Relaxed crystal structures

Nb3Se2 (I4/mmm), relaxed in vdW-DF3-opt2:
{"group": "I4/mmm", "cell": {"a": 3.399, "c": 16.753}, "sites": [["Nb", "2a", 0, 0, 0], ["Nb", "4e", 0, 0, 0.4066], ["Se", "4e", 0, 0, 0.1663]]}

Sr4Te3 (R-3m), relaxed in vdW-DF3-opt2:
{"group": "R-3m", "cell": {"a": 4.621, "c": 45.432}, "sites": [["Sr", "6c", 0, 0, 0.1289], ["Sr", "6c", 0, 0, 0.3759], ["Te", "3a", 0, 0, 0], ["Te", "6c", 0, 0, 0.2476]]}

Ba4Cu (Cmce), relaxed in vdW-DF3-opt2:
{"group": "Cmce", "cell": {"a": 8.923, "b": 15.389, "c": 7.349}, "sites": [["Ba", "8e", 0.25, 0.0847, 0.25], ["Ba", "8f", 0, 0.1661, 0.7462], ["Cu", "4a", 0, 0, 0]]}

Ba4Cu (P63/mmc), relaxed in vdW-DF3-opt2:
{"group": "P6_3/mmc", "cell": {"a": 4.391, "c": 58.607}, "sites": [["Cu", "2b", 0, 0, 0.25], ["Cu", "2d", "1/3", "2/3", 0.75], ["Ba", "4f", "1/3", "2/3", 0.2149], ["Ba", "4f", "1/3", "2/3", 0.6517], ["Ba", "4f", "1/3", "2/3", 0.0909], ["Ba", "4f", "1/3", "2/3", 0.5303]]}

Sr2Sb (R-3m), relaxed in vdW-DF3-opt2:
{"group": "R-3m", "cell": {"a": 4.847, "c": 20.914}, "sites": [["Sb", "3a", 0, 0, 0], ["Sr", "6c", 0, 0, 0.2536]]}

Sr2Te (R-3m), relaxed in vdW-DF3-opt2:
{"group": "R-3m", "cell": {"a": 4.512, "c": 22.365}, "sites": [["Te", "3a", 0, 0, 0], ["Sr", "6c", 0, 0, 0.2432]]}
